Relaxed surfaces of Mn3Fe2Si3 (P63/mcm)

Miller indices refer to the conventional cell with roughly a = 6.8 Å, c = 4.7 Å. A slab's termination, or an adsorbate's site, needn't be the most stable one. Unless it was free, the lattice is the bulk crystal's, which may come from another functional.

A (0001) slab with Fe6Mn2Si6 beyond the crystal's formula (12 Fe, 11 Mn and 15 Si atoms, net moment 57.4 μB), relaxed in r2SCAN:
38
Lattice="6.9171 0 0 -3.4586 5.9904 0 0 0 23.6809" pbc="T T F"
Si 2.799 0.022 7.226
Si -1.361 2.357 7.188
Si 2.04 3.578 7.226
Mn -2.628 4.552 7.262
Fe 0.749 1.279 7.482
Fe 1.976 5.981 7.482
Fe 3.468 2.011 8.192
Fe -0.017 3.992 8.192
Si 4.103 0.016 9.503
Si 1.393 2.445 9.503
Si -2.065 3.577 9.493
Mn 1.636 0.017 9.569
Mn -0.843 1.46 9.586
Mn 2.626 4.582 9.569
Fe 3.452 2.018 10.638
Fe -0.015 4.01 10.638
Si 2.783 0.019 11.84
Mn 5.264 0.014 11.84
Mn 0.814 1.439 11.84
Si -1.409 2.44 11.84
Si 2.051 3.59 11.84
Mn -2.645 4.582 11.84
Fe 3.452 2.018 13.043
Fe -0.015 4.01 13.043
Mn 1.636 0.017 14.112
Mn -0.843 1.46 14.095
Mn 2.626 4.582 14.112
Si 4.103 0.016 14.178
Si 1.393 2.445 14.178
Si -2.065 3.577 14.188
Fe 3.468 2.011 15.489
Fe -0.017 3.992 15.489
Fe 0.749 1.279 16.199
Fe 1.976 5.981 16.199
Mn -2.628 4.552 16.419
Si 2.799 0.022 16.455
Si -1.361 2.357 16.492
Si 2.04 3.578 16.455

A (0001) slab with Fe8Si6 beyond the crystal's formula (14 Fe, 9 Mn and 15 Si atoms, net moment 56.2 μB), relaxed in r2SCAN:
38
Lattice="6.9171 0 0 -3.4586 5.9904 0 0 0 23.6809" pbc="T T F"
Si 2.776 0 7.208
Si -1.388 2.404 7.208
Si 2.071 3.586 7.208
Fe 5.418 0 7.463
Fe 0.75 1.298 7.463
Fe -2.709 4.692 7.463
Fe 3.459 1.997 8.178
Fe 0 3.994 8.178
Si 4.112 0 9.507
Si 1.403 2.429 9.507
Si -2.056 3.561 9.507
Mn 1.659 0 9.575
Mn -0.829 1.436 9.575
Mn 2.629 4.554 9.575
Fe 3.459 1.997 10.64
Fe 0 3.994 10.64
Si 2.798 0 11.84
Mn 5.279 0 11.84
Mn 0.819 1.419 11.84
Si -1.399 2.423 11.84
Si 2.06 3.567 11.84
Mn -2.639 4.572 11.84
Fe 3.459 1.997 13.041
Fe 0 3.994 13.041
Mn 1.659 0 14.106
Mn -0.829 1.436 14.106
Mn 2.629 4.554 14.106
Si 4.112 0 14.174
Si 1.403 2.429 14.174
Si -2.056 3.561 14.174
Fe 3.459 1.997 15.503
Fe 0 3.994 15.503
Fe 5.418 0 16.217
Fe 0.75 1.298 16.217
Fe -2.709 4.692 16.217
Si 2.776 0 16.473
Si -1.388 2.404 16.473
Si 2.071 3.586 16.473

A (0001) slab with Fe6Si6 beyond the crystal's formula (22 Fe, 24 Mn and 30 Si atoms, net moment 115.7 μB), relaxed in r2SCAN:
76
Lattice="6.9171 0 0 0 11.9808 0 0 0 23.6809" pbc="T T F"
Si 5.503 2.345 7.198
Si 2.063 3.586 7.212
Si 6.198 6.045 7.211
Si 2.112 8.44 7.242
Si 5.523 9.563 7.225
Si 2.791 11.933 7.228
Mn 0.822 1.389 7.288
Mn 4.283 4.568 7.264
Mn 1.818 6.013 7.255
Fe 4.211 7.323 7.511
Fe 0.729 10.672 7.477
Fe 5.428 11.949 7.483
Fe 3.442 1.969 8.187
Fe 6.882 3.992 8.152
Fe 0.033 8.014 8.196
Fe 3.487 9.998 8.236
Si 4.116 0.008 9.511
Si 1.396 2.441 9.487
Si 4.861 3.552 9.48
Si 0.647 5.987 9.482
Si 4.876 8.414 9.502
Si 1.41 9.557 9.517
Mn 1.647 0.002 9.576
Mn 6.102 1.418 9.574
Mn 2.643 4.582 9.574
Mn 5.105 5.987 9.579
Mn 2.634 7.424 9.582
Mn 6.089 10.535 9.585
Fe 3.453 2.004 10.64
Fe 6.915 3.994 10.635
Fe 0.012 7.982 10.639
Fe 3.467 9.986 10.645
Si 2.799 0.004 11.84
Mn 5.275 0.001 11.84
Mn 0.829 1.434 11.84
Si 5.524 2.417 11.84
Si 2.059 3.578 11.84
Mn 4.282 4.557 11.84
Mn 1.815 5.989 11.84
Si 6.251 5.989 11.84
Mn 4.283 7.413 11.84
Si 2.068 8.412 11.84
Si 5.529 9.555 11.84
Mn 0.827 10.564 11.84
Fe 3.453 2.004 13.041
Fe 6.915 3.994 13.046
Fe 0.012 7.982 13.042
Fe 3.467 9.986 13.036
Mn 1.647 0.002 14.105
Mn 6.102 1.418 14.107
Mn 2.643 4.582 14.107
Mn 5.105 5.987 14.102
Mn 2.634 7.424 14.099
Mn 6.089 10.535 14.096
Si 4.116 0.008 14.17
Si 1.396 2.441 14.194
Si 4.861 3.552 14.201
Si 0.647 5.987 14.199
Si 4.876 8.414 14.179
Si 1.41 9.557 14.164
Fe 3.487 9.998 15.444
Fe 3.442 1.969 15.494
Fe 6.882 3.992 15.529
Fe 0.033 8.014 15.485
Fe 4.211 7.323 16.169
Fe 0.729 10.672 16.204
Fe 5.428 11.949 16.198
Mn 0.822 1.389 16.393
Mn 4.283 4.568 16.417
Mn 1.818 6.013 16.425
Si 2.112 8.44 16.439
Si 5.503 2.345 16.483
Si 2.063 3.586 16.469
Si 6.198 6.045 16.47
Si 5.523 9.563 16.455
Si 2.791 11.933 16.452

A (0001) slab with Mn3Si3 beyond the crystal's formula (8 Fe, 15 Mn and 15 Si atoms, net moment 61 μB), relaxed in r2SCAN:
38
Lattice="6.9171 0 0 -3.4586 5.9904 0 0 0 23.6809" pbc="T T F"
Si 2.754 0 7.202
Si -1.377 2.385 7.202
Si 2.081 3.605 7.202
Mn 5.222 0 7.309
Mn 0.848 1.468 7.309
Mn -2.611 4.522 7.309
Fe 3.459 1.997 8.181
Fe 0 3.994 8.181
Si 4.102 0 9.513
Si 1.408 2.438 9.513
Si -2.051 3.552 9.513
Mn 1.632 0 9.577
Mn -0.816 1.413 9.577
Mn 2.643 4.577 9.577
Fe 3.459 1.997 10.637
Fe 0 3.994 10.637
Si 2.791 0 11.84
Mn 5.273 0 11.84
Mn 0.822 1.424 11.84
Si -1.396 2.417 11.84
Si 2.063 3.573 11.84
Mn -2.637 4.567 11.84
Fe 3.459 1.997 13.044
Fe 0 3.994 13.044
Mn 1.632 0 14.104
Mn -0.816 1.413 14.104
Mn 2.643 4.577 14.104
Si 4.102 0 14.168
Si 1.408 2.438 14.168
Si -2.051 3.552 14.168
Fe 3.459 1.997 15.5
Fe 0 3.994 15.5
Mn 5.222 0 16.372
Mn 0.848 1.468 16.372
Mn -2.611 4.522 16.372
Si 2.754 0 16.479
Si -1.377 2.385 16.479
Si 2.081 3.605 16.479

A (0001) slab with Mn2Si8 beyond the crystal's formula (16 Fe, 26 Mn and 32 Si atoms, net moment 105.1 μB), relaxed in r2SCAN:
74
Lattice="6.9171 0 0 0 11.9808 0 0 0 28.3814" pbc="T T F"
Si 2.713 0.082 9.543
Si 5.535 2.42 9.512
Mn 4.388 4.466 9.522
Mn 5.203 0.036 9.636
Mn 0.878 1.62 9.612
Si 2.063 3.864 9.637
Si 5.43 9.596 9.613
Mn 0.799 10.528 9.615
Si 6.096 6.155 9.651
Si 2.079 8.342 9.719
Si 3.271 6.336 10.095
Fe 3.42 2.097 10.525
Fe 6.866 4.054 10.568
Fe 6.85 8.1 10.607
Fe 3.368 10.108 10.566
Si 0.635 6.079 11.704
Si 4.739 8.466 11.731
Si 4.819 3.646 11.849
Mn 1.588 0.093 11.905
Si 4.067 0.093 11.853
Mn 6.07 1.516 11.906
Si 1.385 2.547 11.854
Mn 2.622 4.689 11.95
Mn 5.036 6.067 11.948
Si 1.353 9.632 11.873
Mn 6.032 10.614 11.925
Mn 2.54 7.517 12.022
Fe 3.426 2.089 12.985
Fe 6.88 4.104 12.989
Fe 6.828 8.064 12.997
Fe 3.405 10.072 12.995
Si 2.747 0.094 14.191
Mn 5.233 0.098 14.191
Mn 0.788 1.528 14.191
Si 5.484 2.518 14.191
Si 2.025 3.677 14.191
Mn 4.23 4.652 14.191
Mn 1.726 6.085 14.191
Si 6.176 6.078 14.191
Mn 4.203 7.504 14.191
Si 1.983 8.511 14.191
Si 5.457 9.647 14.191
Mn 0.76 10.671 14.191
Fe 3.426 2.089 15.396
Fe 6.88 4.104 15.392
Fe 6.828 8.064 15.384
Fe 3.405 10.072 15.386
Mn 2.622 4.689 16.432
Mn 5.036 6.067 16.433
Mn 2.54 7.517 16.36
Mn 1.588 0.093 16.476
Si 4.067 0.093 16.528
Mn 6.07 1.516 16.475
Si 1.385 2.547 16.527
Si 4.819 3.646 16.533
Si 1.353 9.632 16.508
Mn 6.032 10.614 16.456
Si 0.635 6.079 16.677
Si 4.739 8.466 16.65
Fe 6.866 4.054 17.813
Fe 6.85 8.1 17.774
Fe 3.368 10.108 17.815
Fe 3.42 2.097 17.856
Si 3.271 6.336 18.286
Mn 5.203 0.036 18.746
Si 2.063 3.864 18.744
Si 6.096 6.155 18.731
Si 2.079 8.342 18.662
Si 2.713 0.082 18.839
Mn 0.878 1.62 18.769
Si 5.43 9.596 18.769
Mn 0.799 10.528 18.767
Si 5.535 2.42 18.87
Mn 4.388 4.466 18.86

A (0001) slab with Fe2MnSi3 beyond the crystal's formula (10 Fe, 13 Mn and 15 Si atoms, net moment 58.6 μB), relaxed in r2SCAN:
38
Lattice="6.9171 0 0 -3.4586 5.9904 0 0 0 23.6809" pbc="T T F"
Si 2.843 0 7.229
Si 5.521 2.347 7.213
Si 2.062 3.644 7.213
Mn 0.852 1.424 7.26
Mn -2.606 4.567 7.26
Fe 5.422 0 7.539
Fe 3.446 2.026 8.196
Fe -0.012 3.965 8.196
Si 4.088 0 9.497
Si 1.385 2.433 9.492
Si 4.844 3.558 9.492
Mn 1.61 0 9.572
Mn 6.074 1.429 9.582
Mn 2.615 4.562 9.582
Fe 3.435 2 10.638
Fe -0.024 3.99 10.638
Si 2.773 0 11.84
Mn 5.254 0 11.84
Mn 0.807 1.424 11.84
Si 5.497 2.418 11.84
Si 2.039 3.573 11.84
Mn 4.266 4.567 11.84
Fe 3.435 2 13.043
Fe -0.024 3.99 13.043
Mn 1.61 0 14.109
Mn 6.074 1.429 14.099
Mn 2.615 4.562 14.099
Si 4.088 0 14.184
Si 1.385 2.433 14.188
Si 4.844 3.558 14.188
Fe 3.446 2.026 15.485
Fe -0.012 3.965 15.485
Fe 5.422 0 16.142
Mn 0.852 1.424 16.421
Mn -2.606 4.567 16.421
Si 2.843 0 16.452
Si 5.521 2.347 16.468
Si 2.062 3.644 16.468

A (0001) slab with Mn6Si8 beyond the crystal's formula (16 Fe, 30 Mn and 32 Si atoms, net moment 121.7 μB), relaxed in r2SCAN:
78
Lattice="6.9171 0 0 0 11.9808 0 0 0 28.3814" pbc="T T F"
Si 3.172 6.669 7.905
Si 2.207 8.366 9.441
Si 2.813 0.037 9.546
Si 5.639 9.635 9.519
Mn 5.283 0.048 9.631
Mn 0.854 1.474 9.646
Si 5.537 2.475 9.555
Si 2.088 3.615 9.586
Mn 4.25 4.732 9.587
Si 6.306 6.029 9.573
Mn 0.953 10.506 9.625
Mn 1.787 5.961 9.673
Mn 4.485 7.526 9.667
Fe 3.48 2.031 10.536
Fe 0.129 8.039 10.542
Fe 3.546 10.014 10.527
Fe 0.016 4.022 10.558
Si 4.889 3.61 11.811
Mn 1.693 0.039 11.921
Si 4.162 0.042 11.853
Mn 6.136 1.479 11.923
Si 1.447 2.47 11.857
Si 0.704 6.026 11.868
Mn 5.155 6.032 11.946
Mn 2.719 7.43 11.879
Si 4.946 8.469 11.865
Si 1.49 9.584 11.854
Mn 6.172 10.621 11.91
Mn 2.681 4.598 11.952
Fe 3.505 2.037 12.983
Fe 0.036 4.028 12.989
Fe 0.078 8.033 12.989
Fe 3.531 10.026 12.984
Si 2.851 0.042 14.191
Mn 5.334 0.04 14.191
Mn 0.869 1.45 14.191
Si 5.565 2.456 14.191
Si 2.104 3.606 14.191
Mn 4.335 4.6 14.191
Mn 1.882 6.033 14.191
Si 6.313 6.031 14.191
Mn 4.346 7.461 14.191
Si 2.138 8.446 14.191
Si 5.589 9.609 14.191
Mn 0.892 10.588 14.191
Fe 3.505 2.037 15.398
Fe 0.036 4.028 15.393
Fe 0.078 8.033 15.392
Fe 3.531 10.026 15.397
Mn 2.681 4.598 16.429
Mn 5.155 6.032 16.435
Mn 1.693 0.039 16.461
Si 4.162 0.042 16.529
Mn 6.136 1.479 16.459
Si 1.447 2.47 16.524
Si 0.704 6.026 16.514
Mn 2.719 7.43 16.502
Si 4.946 8.469 16.516
Si 1.49 9.584 16.527
Mn 6.172 10.621 16.472
Si 4.889 3.61 16.571
Fe 3.48 2.031 17.846
Fe 0.016 4.022 17.824
Fe 0.129 8.039 17.84
Fe 3.546 10.014 17.854
Mn 0.854 1.474 18.735
Mn 1.787 5.961 18.708
Mn 4.485 7.526 18.714
Si 2.813 0.037 18.835
Mn 5.283 0.048 18.75
Si 5.537 2.475 18.826
Si 2.088 3.615 18.796
Mn 4.25 4.732 18.794
Si 6.306 6.029 18.808
Mn 0.953 10.506 18.756
Si 2.207 8.366 18.94
Si 5.639 9.635 18.862
Si 3.172 6.669 20.476

A (0001) slab with MnSi5 beyond the crystal's formula (8 Fe, 13 Mn and 17 Si atoms, net moment 52.4 μB), relaxed in r2SCAN:
38
Lattice="6.9171 0 0 -3.4586 5.9904 0 0 0 23.6809" pbc="T T F"
Si 2.827 0 7.223
Si 5.501 2.445 7.226
Si 2.043 3.546 7.226
Mn 0.785 1.388 7.267
Mn 4.244 4.602 7.267
Si 5.535 0 7.407
Fe 3.441 2.006 8.235
Fe -0.017 3.984 8.235
Si 4.079 0 9.521
Si 1.384 2.428 9.501
Si 4.842 3.563 9.501
Mn 1.63 0 9.571
Mn 6.075 1.408 9.555
Mn 2.617 4.582 9.555
Fe 3.449 2 10.645
Fe -0.01 3.991 10.645
Si 2.784 0 11.84
Mn 5.283 0 11.84
Mn 0.816 1.431 11.84
Si 5.515 2.412 11.84
Si 2.057 3.578 11.84
Mn 4.275 4.559 11.84
Fe 3.449 2 13.036
Fe -0.01 3.991 13.036
Mn 1.63 0 14.11
Mn 6.075 1.408 14.126
Mn 2.617 4.582 14.126
Si 4.079 0 14.16
Si 1.384 2.428 14.179
Si 4.842 3.563 14.179
Fe 3.441 2.006 15.446
Fe -0.017 3.984 15.446
Si 5.535 0 16.274
Mn 0.785 1.388 16.414
Mn 4.244 4.602 16.414
Si 2.827 0 16.458
Si 5.501 2.445 16.454
Si 2.043 3.546 16.454

A (0001) slab with Si8 beyond the crystal's formula (16 Fe, 24 Mn and 32 Si atoms, net moment 99.6 μB), relaxed in r2SCAN:
72
Lattice="6.9171 0 0 0 11.9808 0 0 0 28.3814" pbc="T T F"
Si 2.699 0.088 9.56
Mn 5.236 0.088 9.632
Mn 0.867 1.728 9.57
Si 5.466 2.561 9.599
Si 5.466 9.596 9.598
Mn 0.867 10.428 9.57
Si 2.197 3.949 9.716
Si 5.843 6.078 9.727
Si 2.197 8.207 9.716
Si 3.409 6.079 10.012
Fe 3.394 2.078 10.555
Fe 6.898 4.112 10.574
Fe 6.898 8.044 10.574
Fe 3.394 10.079 10.555
Si 4.767 3.703 11.72
Si 4.767 8.453 11.72
Si 4.068 0.088 11.846
Si 0.607 6.078 11.766
Mn 1.581 0.088 11.891
Mn 6.042 1.543 11.925
Si 1.371 2.541 11.866
Si 1.371 9.615 11.866
Mn 6.042 10.613 11.925
Mn 2.56 4.681 12
Mn 5.014 6.078 12.022
Mn 2.56 7.475 12
Fe 3.416 2.091 12.992
Fe 6.845 4.091 12.986
Fe 6.845 8.065 12.986
Fe 3.416 10.065 12.992
Si 2.751 0.088 14.191
Mn 5.232 0.088 14.191
Mn 0.773 1.502 14.191
Si 5.467 2.513 14.191
Si 1.999 3.662 14.191
Mn 4.216 4.644 14.191
Mn 1.737 6.078 14.191
Si 6.183 6.078 14.191
Mn 4.215 7.512 14.191
Si 1.999 8.494 14.191
Si 5.467 9.643 14.191
Mn 0.772 10.654 14.191
Fe 3.416 2.091 15.39
Fe 6.845 4.091 15.395
Fe 6.845 8.065 15.395
Fe 3.416 10.065 15.39
Mn 2.56 4.681 16.381
Mn 5.014 6.078 16.36
Mn 2.56 7.475 16.381
Mn 1.581 0.088 16.491
Si 4.068 0.088 16.535
Mn 6.042 1.543 16.457
Si 1.371 2.541 16.515
Si 1.371 9.615 16.515
Mn 6.042 10.613 16.457
Si 0.607 6.078 16.615
Si 4.767 3.703 16.661
Si 4.767 8.453 16.661
Fe 3.394 2.078 17.826
Fe 6.898 4.112 17.808
Fe 6.898 8.044 17.808
Fe 3.394 10.079 17.826
Si 3.409 6.079 18.37
Mn 5.236 0.088 18.75
Si 2.197 3.949 18.666
Si 5.843 6.078 18.654
Si 2.197 8.207 18.666
Si 2.699 0.088 18.821
Mn 0.867 1.728 18.811
Si 5.466 2.561 18.783
Si 5.466 9.596 18.783
Mn 0.867 10.428 18.811

A (0001) slab with Mn9Si9 beyond the crystal's formula (14 Fe, 30 Mn and 30 Si atoms, net moment 119.8 μB), relaxed in r2SCAN:
74
Lattice="6.9171 0 0 0 11.9808 0 0 0 23.6809" pbc="T T F"
Si 5.552 2.39 7.218
Si 2.104 3.596 7.21
Si 6.245 6.171 7.249
Si 1.913 8.351 7.235
Si 5.623 9.481 7.232
Si 2.785 11.961 7.199
Mn 0.867 1.458 7.292
Mn 4.347 4.571 7.278
Mn 1.761 5.954 7.256
Mn 4.206 7.476 7.252
Mn 0.871 10.531 7.265
Mn 5.256 11.937 7.29
Fe 3.47 1.982 8.203
Fe 6.916 4.053 8.188
Fe 3.469 9.936 8.196
Si 1.416 2.441 9.507
Si 4.879 3.568 9.503
Si 0.645 6.041 9.499
Si 4.875 8.396 9.502
Si 1.364 9.523 9.497
Si 4.118 11.958 9.506
Mn 6.111 1.405 9.582
Mn 2.648 4.6 9.58
Mn 5.114 6.001 9.59
Mn 2.619 7.435 9.586
Mn 6.083 10.513 9.582
Mn 1.636 11.97 9.573
Fe 3.477 1.994 10.638
Fe 0.019 4.002 10.637
Fe 6.9 7.989 10.62
Fe 3.439 9.975 10.643
Si 2.792 -0.001 11.84
Mn 0.838 1.438 11.84
Si 5.541 2.412 11.84
Si 2.082 3.578 11.84
Mn 4.302 4.562 11.84
Mn 1.818 5.98 11.84
Si 6.258 6.008 11.84
Mn 4.249 7.409 11.84
Si 2.026 8.409 11.84
Si 5.515 9.542 11.84
Mn 0.82 10.575 11.84
Mn 5.273 11.967 11.84
Fe 3.477 1.994 13.043
Fe 0.019 4.002 13.043
Fe 3.439 9.975 13.038
Fe 6.9 7.989 13.061
Mn 6.111 1.405 14.099
Mn 2.648 4.6 14.101
Mn 5.114 6.001 14.091
Mn 2.619 7.435 14.095
Mn 6.083 10.513 14.099
Mn 1.636 11.97 14.108
Si 1.416 2.441 14.173
Si 4.879 3.568 14.178
Si 0.645 6.041 14.182
Si 4.875 8.396 14.179
Si 1.364 9.523 14.183
Si 4.118 11.958 14.174
Fe 3.47 1.982 15.478
Fe 6.916 4.053 15.493
Fe 3.469 9.936 15.485
Mn 0.867 1.458 16.389
Mn 4.347 4.571 16.402
Mn 1.761 5.954 16.425
Si 6.245 6.171 16.432
Mn 4.206 7.476 16.429
Si 1.913 8.351 16.446
Si 5.623 9.481 16.449
Mn 0.871 10.531 16.416
Mn 5.256 11.937 16.391
Si 5.552 2.39 16.463
Si 2.104 3.596 16.471
Si 2.785 11.961 16.482

A (0001) slab with N added as an adsorbate (8 Fe, 12 Mn, 1 N and 12 Si atoms, net moment 53.9 μB), relaxed in r2SCAN with the first 17 atoms held:
33
Lattice="6.9188 0 0 -3.4594 5.9919 0 0 0 23.6829" pbc="T T F"
Fe 0 3.995 6.018
Si 2.755 0.02 6.953
Si 5.524 2.376 6.953
Si 2.099 3.596 6.953
Mn 0.851 1.513 7.169
Mn -2.575 4.498 7.169
Mn 1.723 5.973 7.169
Fe 3.459 1.997 8.056
Fe 0 3.995 8.315
Si 4.126 0.007 9.431
Mn -0.825 1.439 9.417
Si 1.403 2.415 9.431
Si 4.85 3.569 9.431
Mn 2.626 4.558 9.417
Mn -1.801 5.987 9.417
Fe 3.459 1.997 10.486
Fe 0 3.995 10.697
Mn 5.261 0.012 11.741
Mn 0.84 1.43 11.741
Mn 4.278 4.55 11.741
Si -1.38 2.415 11.802
Si 2.059 3.589 11.803
Si -0.678 5.981 11.802
Fe 3.461 1.997 12.83
Fe 0 3.994 13.099
Mn 1.594 0.039 14.111
Mn 6.087 1.36 14.111
Si 1.428 2.48 14.092
Si -2.026 3.514 14.094
Mn 2.696 4.592 14.111
Si 0.597 5.988 14.093
N 0 0 15.005
Fe 3.458 1.996 15.129

A (0001) slab with O added as an adsorbate (8 Fe, 12 Mn, 1 O and 12 Si atoms, net moment 54.3 μB), relaxed in r2SCAN with the first 17 atoms held:
33
Lattice="6.9188 0 0 -3.4594 5.9919 0 0 0 23.6829" pbc="T T F"
Fe 0 3.995 6.018
Si 2.755 0.02 6.953
Si 5.524 2.376 6.953
Si 2.099 3.596 6.953
Mn 0.851 1.513 7.169
Mn -2.575 4.498 7.169
Mn 1.723 5.973 7.169
Fe 3.459 1.997 8.056
Fe 0 3.995 8.315
Si 4.126 0.007 9.431
Mn -0.825 1.439 9.417
Si 1.403 2.415 9.431
Si 4.85 3.569 9.431
Mn 2.626 4.558 9.417
Mn -1.801 5.987 9.417
Fe 3.459 1.997 10.486
Fe 0 3.995 10.697
Mn 5.264 0.013 11.733
Mn 0.839 1.427 11.733
Mn 4.276 4.552 11.733
Si -1.378 2.415 11.796
Si 2.057 3.591 11.796
Si -0.679 5.977 11.796
Fe 3.459 1.997 12.829
Fe 0 3.995 13.096
Mn 1.623 0.027 14.105
Mn 6.084 1.392 14.105
Si 1.426 2.476 14.08
Si -2.028 3.519 14.08
Mn 2.671 4.573 14.105
Si 0.603 5.989 14.08
O 0 0 15.095
Fe 3.459 1.997 15.113

A (0001) slab (8 Fe, 12 Mn and 12 Si atoms, net moment 55.8 μB), relaxed in r2SCAN with the first 17 atoms held:
32
Lattice="6.9188 0 0 -3.4594 5.9919 0 0 0 23.6829" pbc="T T F"
Fe 0 3.995 6.018
Si 2.755 0.02 6.953
Si 5.524 2.376 6.953
Si 2.099 3.596 6.953
Mn 0.851 1.513 7.169
Mn -2.575 4.498 7.169
Mn 1.723 5.973 7.169
Fe 3.459 1.997 8.056
Fe 0 3.995 8.315
Si 4.126 0.007 9.431
Mn -0.825 1.439 9.417
Si 1.403 2.415 9.431
Si 4.85 3.569 9.431
Mn 2.626 4.558 9.417
Mn -1.801 5.987 9.417
Fe 3.459 1.997 10.486
Fe 0 3.995 10.697
Si -1.391 2.423 11.749
Si 2.057 3.576 11.749
Si -0.666 5.985 11.749
Mn 5.261 0.004 11.766
Mn 0.832 1.434 11.766
Mn 4.285 4.554 11.766
Fe 3.459 1.997 12.87
Fe 0 3.995 13.126
Mn 1.738 0.02 14.011
Mn 6.033 1.496 14.011
Mn 2.607 4.477 14.011
Si 1.359 2.395 14.228
Si -2.065 3.618 14.228
Si 0.706 5.971 14.228
Fe 3.459 1.997 15.163
